Relaxed structures from a DFT study of an O vacancy holding one H in amorphous Ga2O3

They can include metastable forms and reference structures, such as a clean host or a free molecule. Learned potentials proposed many of the starting structures, and made any amorphous part.

A periodic cell (Ga72HO107, charge +1), relaxed in r2SCAN:
180
Lattice="12.8193 0 0 0 12.8193 0 0 0 12.8193" pbc="T T T"
O 3.821 7.949 0.144
Ga 8.215 9.358 0.203
O 2.609 12.572 0.245
Ga 11.504 3.981 0.324
O 10.646 2.372 0.353
O 8.128 3.82 0.531
O 5.747 12.788 0.53
Ga 6.495 1.653 0.567
O 1.704 9.745 0.666
Ga 1.599 1.225 0.774
O 8.314 11.116 0.785
Ga 1.895 4.66 0.9
Ga 4.774 6.472 0.947
O 0.4 7.463 0.876
Ga 3.185 10.976 1.021
O 10.504 12.46 1.026
Ga 11.414 6.932 1.212
O 0.052 0.42 1.441
O 6.574 5.53 1.387
O 8.635 8.155 1.446
O 2.036 2.856 1.544
O 11.005 5.194 1.66
Ga 11.174 1.288 1.782
O 3.569 5.45 1.884
Ga 0.326 9.05 1.971
O 4.849 10.67 2.024
Ga 7.386 7.046 2.064
O 5.665 7.788 2.081
O 6.579 2.251 2.301
Ga 7.321 3.956 2.264
Ga 9.088 12.077 2.256
Ga 5.595 12.354 2.418
O 11.474 8.21 2.521
O 12.047 2.887 2.562
O 1.056 5.038 2.632
O 12.411 10.575 2.725
O 4.366 0.91 2.846
O 2.417 11.294 2.802
O 9.743 0.913 3.036
Ga 0.562 12.166 2.954
Ga 1.091 3.048 3.136
O 1.662 8.345 3.101
Ga 5.391 9.291 3.094
O 7.313 12.215 3.105
O 8.852 3.985 3.337
O 1.655 0.931 3.448
Ga 10.785 4.034 3.369
Ga 5.119 2.469 3.57
O 5.798 4.29 3.635
Ga 4.103 5.076 3.639
Ga 1.505 6.545 3.598
O 9.469 10.797 3.565
Ga 10.805 9.49 3.662
O 7.772 6.613 3.82
Ga 2.438 9.727 4.045
O 6.96 9.44 4.071
Ga 3.182 12.782 4.066
O 3.429 3.401 4.174
O 12.349 0.108 4.402
O 4.152 9.08 4.431
Ga 7.818 11.04 4.515
O 3.064 6.284 4.606
O 4.787 11.955 4.608
Ga 8.632 5.215 4.694
O 10.525 5.434 4.68
Ga 9.629 1.336 4.828
O 9.833 8.221 4.809
O 10.854 2.751 4.947
Ga 8.011 8.117 4.872
O 0.953 3.025 4.991
O 1.599 10.885 5.092
O 0.5 6.798 5.184
Ga 0.802 1.135 5.349
O 5.695 1.974 5.288
O 11.562 9.958 5.351
Ga 11.629 11.769 5.589
Ga 5.752 0.191 5.737
O 2.515 0.572 5.823
Ga 2.591 3.447 5.843
Ga 11.689 6.261 5.848
O 8.336 2.096 5.893
O 9.998 12.586 5.881
O 7.35 12.111 5.966
O 7.535 4.877 6.091
Ga 6.558 3.26 6.316
Ga 4.269 8.815 6.273
O 8.53 9.879 6.292
Ga 2.01 6.804 6.392
O 2.419 8.67 6.399
O 7.184 7.591 6.463
Ga 10.322 9.11 6.481
Ga 11.61 3.153 6.554
O 12.348 4.799 6.817
O 2.331 4.995 6.935
Ga 1.522 10.549 6.861
O 12.782 1.776 7.008
O 5.153 4.448 6.995
Ga 6.221 6.024 7.029
O 0.059 11.874 6.953
O 10.897 7.401 7.138
O 5.49 9.896 7.133
O 4.647 7.235 7.224
Ga 8.845 11.733 7.243
O 3.182 2.545 7.352
O 5.049 0.212 7.494
Ga 7.209 9.188 7.485
Ga 3.14 0.6 7.597
Ga 8.819 2.117 7.674
O 2.946 11.37 7.758
O 10.372 10.512 7.877
O 10.341 3.136 7.955
O 7.17 2.807 8.061
O 0.997 6.909 8.136
Ga 5.674 11.466 8.199
Ga 3.607 4.134 8.333
O 9.044 0.418 8.384
Ga 0.637 5.076 8.353
Ga 11.999 11.156 8.418
O 0.597 9.959 8.495
O 7.475 10.998 8.485
Ga 0.245 1.285 8.767
O 6.629 5.764 8.869
Ga 10.901 6.838 8.926
Ga 4.17 7.43 9.021
O 1.948 0.693 9.153
O 7.58 8.614 9.198
O 2.898 8.748 9.19
Ga 0.91 8.328 9.322
O 11.813 12.789 9.256
Ga 6.601 3.939 9.368
O 1.73 4.004 9.352
O 11.804 5.267 9.355
O 3.592 5.762 9.447
Ga 3.185 10.547 9.384
O 4.839 3.391 9.665
Ga 10.164 0.54 9.843
Ga 10.915 3.625 9.766
O 9.313 6.589 9.765
O 11.735 8.254 9.815
O 4.931 10.987 9.799
O 12.457 2.595 9.939
Ga 7.184 7.044 10.094
Ga 7.585 10.107 10.328
O 9.747 2.223 10.373
O 5.332 7.842 10.357
H 2.329 11.237 10.564
O 7.635 3.87 10.846
O 4.128 0.603 10.96
Ga 1.137 3.254 10.998
O 7.074 11.805 11.038
Ga 2.195 0.105 11.077
Ga 4.389 2.418 11.197
Ga 3.569 5.234 11.197
O 1.24 8.589 11.161
O 10 12.186 11.233
Ga 10.812 8.735 11.344
O 9.148 9.526 11.353
Ga 9.448 5.995 11.498
O 0.307 11.865 11.536
O 10.359 4.394 11.586
Ga 5.252 12.008 11.616
O 2.982 3.539 11.662
O 1.317 1.562 11.778
O 7.675 6.414 11.79
Ga 4.939 8.915 11.844
O 6.717 9.305 11.956
Ga 0.715 10.155 11.961
Ga 9.057 2.797 12.057
O 5.111 5.609 12.112
O 4.171 10.576 12.209
Ga 8.406 12.313 12.208
Ga 6.763 4.689 12.323
O 2.256 5.924 12.33
O 5.618 2.92 12.445
O 10.615 7.181 12.368
Ga 11.444 11.832 12.416
O 0.384 4.133 12.525
O 11.718 9.92 12.459
O 8.117 1.235 12.601
Ga 1.955 7.712 12.674

A periodic cell (Ga72HO107, charge +1), relaxed in HSE06:
180
Lattice="12.8193 0 0 0 12.8193 0 0 0 12.8193" pbc="T T T"
O 3.817 7.94 0.132
Ga 8.21 9.373 0.194
Ga 11.498 3.998 0.314
O 2.604 12.575 0.252
O 10.638 2.395 0.364
O 8.113 3.818 0.523
O 5.754 12.798 0.524
Ga 6.501 1.663 0.562
O 1.702 9.749 0.672
Ga 1.591 1.226 0.776
O 8.33 11.128 0.768
Ga 1.893 4.658 0.907
Ga 4.772 6.47 0.949
O 0.395 7.478 0.874
Ga 3.179 10.98 1.026
O 10.515 12.47 1.014
Ga 11.412 6.945 1.206
O 6.581 5.546 1.384
O 8.607 8.167 1.434
O 0.056 0.446 1.473
O 2.018 2.856 1.553
O 11.019 5.207 1.654
Ga 11.175 1.297 1.775
O 3.573 5.444 1.882
Ga 0.33 9.051 1.983
O 4.845 10.679 2.033
Ga 7.372 7.062 2.072
O 5.65 7.793 2.088
Ga 9.102 12.079 2.244
O 6.582 2.26 2.293
Ga 7.315 3.966 2.257
Ga 5.602 12.36 2.403
O 11.466 8.226 2.507
O 12.032 2.901 2.574
O 1.066 5.044 2.636
O 12.421 10.579 2.724
O 2.421 11.288 2.815
O 4.386 0.914 2.855
O 9.76 0.905 3.036
Ga 0.566 12.168 2.964
Ga 1.06 3.066 3.131
O 1.654 8.34 3.113
Ga 5.382 9.297 3.101
O 7.318 12.215 3.083
O 8.848 4.012 3.325
Ga 10.772 4.044 3.371
O 1.668 0.916 3.462
O 9.461 10.794 3.548
Ga 5.138 2.471 3.579
O 5.802 4.293 3.617
Ga 4.105 5.069 3.633
Ga 1.515 6.543 3.612
Ga 10.797 9.491 3.66
O 7.773 6.633 3.822
Ga 2.437 9.727 4.044
O 6.954 9.449 4.073
Ga 3.197 12.787 4.064
O 3.462 3.401 4.196
O 12.364 0.106 4.415
O 4.147 9.086 4.439
Ga 7.814 11.05 4.492
O 3.073 6.274 4.602
O 4.792 11.966 4.611
Ga 8.625 5.23 4.688
O 10.519 5.435 4.687
Ga 9.647 1.33 4.827
O 9.824 8.23 4.806
Ga 8.005 8.132 4.878
O 10.855 2.756 4.952
O 0.975 3.018 4.982
O 1.58 10.849 5.104
O 0.503 6.78 5.192
Ga 0.823 1.133 5.343
O 5.72 1.973 5.293
O 11.546 9.963 5.343
Ga 11.637 11.767 5.591
Ga 5.76 0.19 5.741
O 2.523 0.556 5.829
Ga 2.601 3.455 5.845
O 8.353 2.09 5.887
Ga 11.691 6.247 5.856
O 10.005 12.578 5.875
O 7.357 12.104 5.952
O 7.53 4.88 6.079
Ga 6.563 3.265 6.323
Ga 4.271 8.802 6.279
O 8.528 9.867 6.303
Ga 1.999 6.799 6.406
O 2.43 8.647 6.423
O 7.18 7.592 6.462
Ga 10.32 9.108 6.475
Ga 11.618 3.14 6.556
O 12.354 4.787 6.82
O 2.341 4.998 6.937
Ga 1.521 10.544 6.871
O 12.797 1.771 7.003
O 5.165 4.447 7.009
Ga 6.228 6.023 7.039
O 0.057 11.864 6.958
O 10.9 7.397 7.132
O 5.487 9.892 7.135
O 4.666 7.239 7.244
Ga 8.845 11.725 7.234
O 3.179 2.546 7.352
O 5.046 0.197 7.49
Ga 7.204 9.186 7.485
Ga 3.141 0.599 7.597
Ga 8.826 2.108 7.661
O 2.939 11.362 7.768
O 10.375 10.509 7.868
O 10.352 3.112 7.955
O 7.188 2.812 8.055
O 0.994 6.903 8.151
Ga 5.667 11.455 8.202
Ga 3.61 4.132 8.336
O 9.051 0.413 8.374
Ga 0.631 5.074 8.363
Ga 11.997 11.151 8.414
O 0.589 9.95 8.493
O 7.468 10.998 8.483
Ga 0.249 1.274 8.761
O 6.644 5.758 8.87
Ga 10.902 6.838 8.92
Ga 4.163 7.427 9.029
O 1.952 0.687 9.152
O 7.559 8.616 9.2
O 2.894 8.744 9.21
O 11.789 5.259 9.342
Ga 0.907 8.328 9.329
O 11.815 12.783 9.255
Ga 6.605 3.934 9.363
O 1.73 4.018 9.36
Ga 3.176 10.545 9.391
O 3.605 5.755 9.458
O 4.846 3.379 9.656
Ga 10.166 0.538 9.832
Ga 10.923 3.612 9.762
O 9.32 6.613 9.764
O 11.736 8.244 9.818
O 4.917 10.99 9.8
O 12.471 2.594 9.926
Ga 7.169 7.048 10.093
Ga 7.579 10.106 10.325
O 9.767 2.218 10.381
O 5.325 7.839 10.364
H 2.302 11.232 10.569
O 7.63 3.86 10.843
O 4.125 0.604 10.971
Ga 1.14 3.252 10.999
O 7.063 11.799 11.036
Ga 2.202 0.111 11.083
Ga 4.394 2.419 11.19
Ga 3.566 5.232 11.207
O 1.234 8.595 11.168
O 9.987 12.19 11.221
Ga 10.799 8.726 11.334
O 9.14 9.528 11.345
Ga 9.446 5.998 11.484
O 10.355 4.399 11.578
O 0.298 11.864 11.56
Ga 5.246 12.009 11.619
O 2.986 3.535 11.653
O 1.322 1.563 11.78
O 7.673 6.401 11.77
Ga 4.936 8.916 11.846
O 6.712 9.307 11.951
Ga 0.705 10.154 11.976
Ga 9.055 2.801 12.053
O 5.107 5.601 12.121
O 4.175 10.578 12.217
Ga 8.394 12.321 12.192
Ga 6.761 4.688 12.314
O 2.254 5.919 12.34
O 5.619 2.916 12.436
O 10.603 7.183 12.367
O 11.704 9.918 12.436
Ga 11.423 11.819 12.397
O 0.383 4.127 12.525
O 8.114 1.24 12.588
Ga 1.95 7.709 12.671

A periodic cell (Ga72HO107, net moment 1 μB), relaxed in r2SCAN:
180
Lattice="12.8193 0 0 0 12.8193 0 0 0 12.8193" pbc="T T T"
O 3.842 7.969 0.136
Ga 8.241 9.374 0.157
O 11.996 9.691 0.157
O 10.625 2.306 0.28
Ga 11.51 3.909 0.329
O 2.868 12.641 0.365
O 8.086 3.842 0.536
Ga 6.494 1.78 0.647
O 5.781 0.071 0.679
Ga 1.665 1.174 0.715
O 1.733 9.792 0.68
O 8.151 11.153 0.735
Ga 1.855 4.673 0.868
Ga 4.76 6.481 0.934
O 10.495 12.249 0.893
O 0.489 7.359 0.987
Ga 3.132 10.973 1.114
Ga 11.491 6.857 1.317
O 0.118 0.346 1.407
O 6.557 5.586 1.373
O 8.57 8.184 1.434
O 2.021 2.847 1.466
Ga 11.198 1.122 1.588
O 11.013 5.119 1.682
O 3.543 5.46 1.84
Ga 0.213 9.129 1.841
O 4.824 10.714 2.021
Ga 7.339 7.104 2.091
O 5.609 7.804 2.118
Ga 9.087 12.013 2.183
Ga 7.307 4.042 2.282
O 6.579 2.336 2.374
O 12.037 2.818 2.457
O 1.037 5.03 2.6
O 11.475 8.179 2.577
Ga 5.568 12.395 2.554
O 4.335 1.013 2.858
O 12.399 10.569 2.86
O 2.363 11.351 2.929
O 9.839 0.814 2.95
Ga 0.508 12.179 3.006
Ga 1.053 3.012 3.059
O 1.56 8.422 3.093
Ga 5.346 9.326 3.11
O 7.336 12.232 3.097
O 8.849 4.002 3.321
Ga 10.792 3.968 3.328
O 1.6 1.015 3.444
Ga 1.433 6.609 3.519
O 9.456 10.74 3.511
Ga 5.09 2.568 3.58
O 5.772 4.397 3.639
Ga 4.059 5.149 3.605
Ga 10.893 9.535 3.73
O 7.806 6.645 3.818
Ga 3.163 0.038 4.027
O 3.422 3.46 4.145
O 6.946 9.441 4.071
Ga 2.295 9.725 4.142
O 4.069 9.121 4.396
O 12.382 0.056 4.527
O 2.999 6.332 4.544
Ga 7.848 11.039 4.487
O 4.844 12.05 4.52
Ga 8.67 5.237 4.674
O 10.545 5.399 4.67
Ga 9.696 1.261 4.761
O 10.893 2.715 4.877
O 0.933 3.09 4.939
Ga 8.066 8.151 4.866
O 9.888 8.241 4.866
O 0.454 6.81 5.148
Ga 0.8 1.209 5.306
O 5.703 2.057 5.277
O 1.522 10.861 5.261
O 11.582 10 5.455
Ga 5.836 0.274 5.668
O 2.498 0.567 5.779
O 8.383 2.085 5.791
Ga 2.557 3.526 5.786
Ga 11.653 6.294 5.837
Ga 11.717 11.787 5.843
O 7.392 12.166 5.893
O 10.04 12.585 5.907
O 7.577 4.91 6.076
Ga 4.246 8.732 6.206
Ga 6.564 3.332 6.297
O 8.558 9.942 6.286
Ga 1.933 6.801 6.369
O 2.426 8.603 6.411
Ga 11.596 3.18 6.498
O 7.296 7.614 6.485
Ga 10.345 9.15 6.557
O 12.344 4.815 6.79
O 5.527 9.877 6.842
O 12.775 1.806 6.95
O 2.359 5.027 6.895
O 5.2 4.51 7.012
Ga 6.301 6.074 7.044
Ga 1.492 10.605 7.03
O 10.88 7.396 7.171
Ga 8.824 11.749 7.242
O 3.202 2.604 7.269
O 4.75 7.263 7.256
O 0.047 11.908 7.283
O 5.016 0.255 7.384
Ga 7.219 9.245 7.45
Ga 3.156 0.699 7.509
Ga 8.83 2.103 7.572
O 3.074 11.325 7.818
O 10.347 3.109 7.904
O 10.38 10.527 7.941
Ga 5.389 11.377 7.926
O 7.213 2.854 8.008
O 0.985 6.865 8.129
O 8.985 0.441 8.348
Ga 3.62 4.178 8.289
Ga 0.599 5.051 8.355
O 7.28 11.104 8.353
O 0.634 9.879 8.551
Ga 0.144 1.191 8.671
O 6.713 5.817 8.876
Ga 10.895 6.8 8.937
Ga 11.946 11.027 8.853
O 1.937 0.737 9.012
Ga 4.232 7.434 9.039
O 7.549 8.769 9.221
O 1.745 4.013 9.319
Ga 6.634 3.98 9.327
O 11.751 5.2 9.33
O 2.909 8.687 9.26
O 11.721 0.033 9.374
O 3.624 5.766 9.432
Ga 0.954 8.252 9.371
Ga 3.175 10.502 9.519
O 4.872 3.395 9.603
O 5.039 10.597 9.571
Ga 10.908 3.566 9.744
O 9.314 6.669 9.821
Ga 10.038 0.538 9.858
O 12.479 2.578 9.867
O 11.876 8.02 9.892
Ga 7.292 7.132 10.083
Ga 6.891 10.332 10.115
O 9.694 2.249 10.349
O 5.381 7.815 10.398
Ga 2.338 0.137 10.799
O 7.595 3.88 10.85
O 11.911 10.624 10.761
O 4.163 0.662 10.896
Ga 1.134 3.18 10.941
O 6.684 11.976 11.041
O 9.539 12.162 11.113
Ga 4.431 2.491 11.159
Ga 3.533 5.25 11.183
O 1.238 8.62 11.221
H 1.36 11.622 11.397
Ga 9.496 6.024 11.549
Ga 11.212 8.627 11.505
O 2.961 3.524 11.598
O 10.332 4.376 11.604
O 1.349 1.419 11.686
O 7.709 6.453 11.803
Ga 4.968 8.925 11.849
O 6.774 9.386 11.846
O 9.639 9.594 11.788
Ga 0.659 10.264 11.919
Ga 5.045 12.185 11.949
Ga 9.024 2.831 12.035
O 5.086 5.612 12.099
O 4.132 10.583 12.15
Ga 10.706 11.149 12.222
Ga 8.05 12.38 12.177
Ga 6.764 4.756 12.308
O 2.236 5.945 12.305
O 10.763 7.059 12.436
O 5.57 2.967 12.479
O 0.376 4.067 12.47
O 8.056 1.304 12.627
Ga 1.958 7.752 12.708

A periodic cell (Ga72HO107, net moment 1 μB), relaxed in HSE06:
180
Lattice="12.8193 0 0 0 12.8193 0 0 0 12.8193" pbc="T T T"
O 3.845 7.957 0.124
Ga 8.238 9.393 0.149
O 12.002 9.694 0.146
O 10.616 2.324 0.293
Ga 11.502 3.922 0.32
O 2.846 12.638 0.372
O 8.075 3.845 0.529
Ga 6.491 1.781 0.642
O 5.77 0.077 0.676
Ga 1.652 1.173 0.716
O 1.737 9.789 0.683
O 8.156 11.17 0.722
Ga 1.849 4.673 0.881
Ga 4.759 6.476 0.935
O 10.494 12.256 0.883
O 0.483 7.369 0.979
Ga 3.127 10.979 1.115
Ga 11.491 6.865 1.312
O 0.108 0.364 1.426
O 6.562 5.599 1.37
O 8.537 8.199 1.42
O 2.001 2.846 1.47
Ga 11.19 1.13 1.587
O 11.028 5.127 1.681
O 3.547 5.454 1.84
Ga 0.215 9.129 1.841
O 4.811 10.718 2.035
Ga 7.326 7.116 2.096
O 5.595 7.806 2.127
Ga 9.092 12.014 2.175
Ga 7.302 4.048 2.273
O 6.578 2.344 2.362
O 12.025 2.826 2.473
Ga 5.566 12.398 2.548
O 1.045 5.034 2.608
O 11.467 8.19 2.563
O 4.346 1.018 2.866
O 12.402 10.57 2.854
O 2.36 11.352 2.939
O 9.846 0.806 2.953
Ga 0.507 12.179 3.01
Ga 1.033 3.008 3.06
O 1.548 8.415 3.104
Ga 5.336 9.327 3.118
O 7.334 12.229 3.083
O 8.848 4.025 3.308
Ga 10.784 3.976 3.331
O 1.602 1.011 3.448
Ga 1.44 6.605 3.538
O 9.449 10.739 3.499
Ga 5.104 2.57 3.585
O 5.772 4.398 3.622
Ga 4.059 5.142 3.6
Ga 10.887 9.538 3.723
O 7.81 6.661 3.816
Ga 3.168 0.044 4.022
O 6.939 9.446 4.074
Ga 2.293 9.723 4.136
O 3.446 3.46 4.165
O 4.062 9.123 4.405
O 12.396 0.05 4.538
O 3.006 6.323 4.541
Ga 7.842 11.044 4.47
O 4.848 12.063 4.515
Ga 8.663 5.249 4.666
O 10.538 5.398 4.681
Ga 9.709 1.257 4.761
O 10.892 2.719 4.883
O 0.95 3.08 4.937
Ga 8.06 8.161 4.869
O 9.878 8.252 4.863
O 0.456 6.79 5.161
Ga 0.811 1.205 5.307
O 5.725 2.058 5.278
O 1.51 10.827 5.27
O 11.567 10.004 5.444
Ga 5.841 0.275 5.666
O 2.501 0.555 5.779
O 8.396 2.076 5.787
Ga 2.563 3.531 5.789
Ga 11.656 6.277 5.849
Ga 11.719 11.781 5.843
O 7.394 12.158 5.883
O 10.044 12.58 5.902
O 7.566 4.913 6.061
Ga 4.244 8.72 6.212
Ga 6.562 3.338 6.305
O 8.557 9.937 6.296
Ga 1.926 6.792 6.384
O 2.436 8.577 6.43
Ga 11.601 3.166 6.503
O 7.291 7.616 6.481
Ga 10.344 9.149 6.549
O 12.347 4.801 6.8
O 12.785 1.799 6.95
O 2.37 5.027 6.898
O 5.519 9.869 6.851
O 5.208 4.51 7.027
Ga 6.306 6.074 7.05
Ga 1.488 10.607 7.037
O 10.885 7.395 7.169
Ga 8.825 11.743 7.234
O 3.197 2.604 7.272
O 4.764 7.264 7.269
O 0.043 11.894 7.284
O 5.011 0.243 7.374
Ga 7.214 9.244 7.447
Ga 3.157 0.701 7.506
Ga 8.832 2.096 7.562
O 3.069 11.315 7.818
O 10.353 3.09 7.905
O 10.388 10.525 7.932
Ga 5.39 11.373 7.924
O 7.227 2.862 8.002
O 0.98 6.858 8.144
O 8.989 0.437 8.34
Ga 3.621 4.178 8.293
O 7.274 11.102 8.349
Ga 0.587 5.051 8.37
O 0.635 9.876 8.554
Ga 0.151 1.192 8.673
O 6.727 5.812 8.874
Ga 10.896 6.811 8.939
Ga 11.946 11.026 8.853
O 1.941 0.725 9.013
Ga 4.23 7.426 9.045
O 7.537 8.771 9.217
O 1.74 4.024 9.328
Ga 6.634 3.977 9.322
O 11.732 5.2 9.322
O 2.911 8.679 9.27
O 11.72 0.038 9.358
O 3.634 5.757 9.445
Ga 0.954 8.254 9.374
Ga 3.175 10.493 9.506
O 4.878 3.385 9.596
O 5.035 10.609 9.572
Ga 10.911 3.559 9.739
Ga 10.041 0.541 9.847
O 9.319 6.688 9.822
O 12.488 2.582 9.859
O 11.877 8.019 9.906
Ga 7.29 7.134 10.077
Ga 6.882 10.329 10.108
O 9.709 2.247 10.357
O 5.38 7.819 10.397
Ga 2.344 0.144 10.805
O 7.59 3.873 10.846
O 11.921 10.639 10.761
O 4.163 0.66 10.911
Ga 1.134 3.182 10.947
O 6.692 11.97 11.041
O 9.55 12.174 11.109
Ga 4.437 2.49 11.153
Ga 3.53 5.244 11.194
O 1.246 8.616 11.223
H 1.373 11.614 11.404
Ga 9.495 6.029 11.54
Ga 11.208 8.63 11.513
O 2.965 3.516 11.587
O 10.328 4.383 11.601
O 1.348 1.42 11.686
O 7.708 6.442 11.784
Ga 4.968 8.926 11.849
O 6.773 9.389 11.838
O 9.647 9.606 11.795
Ga 0.665 10.254 11.917
Ga 5.056 12.179 11.944
Ga 9.018 2.835 12.032
O 5.084 5.603 12.105
O 4.144 10.584 12.161
Ga 10.713 11.157 12.213
Ga 8.061 12.39 12.162
Ga 6.764 4.756 12.299
O 2.237 5.936 12.319
O 10.75 7.065 12.439
O 5.572 2.962 12.47
O 0.372 4.064 12.473
O 8.047 1.309 12.616
Ga 1.959 7.747 12.709

A periodic cell (Ga72HO107, charge -1), relaxed in r2SCAN:
180
Lattice="12.8193 0 0 0 12.8193 0 0 0 12.8193" pbc="T T T"
O 3.862 7.951 0.121
Ga 8.242 9.363 0.147
O 11.993 9.674 0.19
O 10.638 2.302 0.27
Ga 11.53 3.904 0.301
O 8.089 3.833 0.529
O 3.015 12.628 0.465
Ga 1.722 1.11 0.631
Ga 6.515 1.793 0.644
O 5.84 0.071 0.7
O 8.172 11.144 0.734
Ga 1.88 4.63 0.803
O 1.778 9.707 0.758
Ga 4.77 6.473 0.906
O 10.521 12.246 0.89
O 0.495 7.333 1.019
Ga 3.151 10.924 1.155
Ga 11.492 6.859 1.313
O 0.16 0.353 1.399
O 2.033 2.8 1.402
O 6.567 5.588 1.358
O 8.556 8.182 1.438
Ga 11.229 1.117 1.574
O 11.036 5.107 1.668
O 3.573 5.412 1.787
Ga 0.217 9.109 1.865
Ga 7.33 7.104 2.103
O 5.593 7.779 2.148
O 4.848 10.71 2.057
Ga 9.109 12.013 2.174
Ga 7.317 4.047 2.274
O 6.603 2.338 2.376
O 12.05 2.803 2.441
O 1.07 4.991 2.553
O 11.464 8.168 2.593
Ga 5.591 12.396 2.562
O 9.862 0.81 2.946
O 4.365 1.012 2.872
O 12.41 10.565 2.873
Ga 1.081 2.983 3.005
O 2.366 11.339 2.971
Ga 0.526 12.178 2.998
O 1.53 8.402 3.146
Ga 5.348 9.314 3.129
O 7.36 12.232 3.095
O 8.863 4.011 3.305
Ga 10.808 3.961 3.309
O 1.617 1.023 3.44
Ga 1.437 6.572 3.494
O 9.47 10.74 3.509
Ga 5.121 2.562 3.589
O 5.803 4.4 3.637
Ga 4.083 5.141 3.554
Ga 10.905 9.541 3.74
O 7.815 6.649 3.826
Ga 3.182 0.037 4.021
O 3.451 3.455 4.109
O 6.957 9.44 4.069
Ga 2.267 9.701 4.194
O 4.056 9.107 4.396
O 12.398 0.056 4.52
O 3.008 6.295 4.5
Ga 7.862 11.04 4.482
O 4.861 12.054 4.538
Ga 8.679 5.234 4.669
O 10.552 5.398 4.661
Ga 9.713 1.254 4.758
O 10.902 2.721 4.857
O 0.953 3.116 4.894
Ga 8.069 8.155 4.879
O 9.893 8.245 4.881
O 0.451 6.778 5.132
Ga 0.812 1.238 5.273
O 5.723 2.059 5.293
O 1.488 10.85 5.299
O 11.575 10.017 5.472
Ga 5.849 0.269 5.699
Ga 2.564 3.589 5.732
O 2.501 0.571 5.76
O 8.407 2.098 5.784
Ga 11.647 6.297 5.833
Ga 11.743 11.803 5.856
O 7.429 12.198 5.87
O 10.063 12.6 5.926
O 7.596 4.924 6.082
Ga 4.24 8.709 6.198
Ga 6.566 3.357 6.297
O 8.545 9.951 6.278
Ga 1.893 6.813 6.381
O 2.42 8.586 6.387
Ga 11.584 3.191 6.485
O 7.283 7.637 6.492
Ga 10.337 9.159 6.567
O 12.342 4.82 6.792
O 5.508 9.884 6.79
O 12.762 1.816 6.901
O 2.361 5.058 6.875
O 5.214 4.546 7.006
Ga 6.309 6.101 7.064
Ga 1.505 10.634 7.071
O 3.251 2.675 7.198
O 10.884 7.397 7.172
Ga 8.79 11.754 7.247
O 4.749 7.285 7.291
O 0.054 11.959 7.322
O 4.999 0.25 7.391
Ga 3.183 0.808 7.456
Ga 7.188 9.288 7.452
Ga 8.827 2.099 7.568
O 3.112 11.258 7.832
O 10.345 3.105 7.897
O 10.35 10.528 7.946
Ga 5.178 11.315 7.92
O 7.211 2.859 8.002
O 0.984 6.87 8.146
Ga 3.621 4.221 8.274
O 7.204 11.117 8.327
O 8.973 0.44 8.357
Ga 0.601 5.051 8.361
O 0.562 9.846 8.494
Ga 0.128 1.115 8.592
O 1.956 0.82 8.894
O 6.737 5.82 8.882
Ga 10.908 6.786 8.936
Ga 11.908 10.994 8.88
Ga 4.186 7.504 9.058
O 7.521 8.79 9.217
O 1.768 4.003 9.291
Ga 6.633 3.987 9.325
O 11.757 5.178 9.329
O 2.867 8.751 9.319
O 11.711 0.006 9.402
O 3.603 5.809 9.417
Ga 0.952 8.276 9.4
O 4.862 3.432 9.603
O 4.978 10.535 9.59
Ga 10.936 3.535 9.733
Ga 3.071 10.608 9.678
O 12.503 2.534 9.812
O 9.322 6.681 9.811
Ga 10.023 0.514 9.872
O 11.905 7.967 9.91
Ga 7.278 7.158 10.087
Ga 6.83 10.372 10.093
O 9.714 2.236 10.349
O 5.369 7.801 10.407
Ga 2.384 0.003 10.597
O 7.597 3.857 10.843
O 11.852 10.549 10.75
O 4.182 0.699 10.891
Ga 1.164 3.099 10.889
O 6.609 11.977 11.07
O 9.495 12.143 11.119
Ga 4.424 2.507 11.161
Ga 3.522 5.278 11.164
O 1.204 8.692 11.266
Ga 9.509 6.034 11.534
Ga 11.254 8.641 11.505
O 1.458 1.319 11.589
O 2.954 3.549 11.598
O 10.335 4.374 11.595
O 7.716 6.443 11.79
Ga 4.981 8.935 11.847
O 6.789 9.373 11.828
O 9.646 9.564 11.8
Ga 9.035 2.826 12.028
Ga 0.654 10.343 12.006
H 0.939 11.838 12.027
Ga 4.953 12.231 12.023
O 5.092 5.599 12.072
O 4.154 10.562 12.216
Ga 10.685 11.133 12.218
Ga 7.99 12.367 12.179
Ga 6.77 4.749 12.293
O 2.22 5.972 12.286
O 0.39 4.007 12.417
O 10.777 7.056 12.431
O 5.569 2.974 12.488
O 8.068 1.299 12.616
Ga 1.957 7.788 12.727
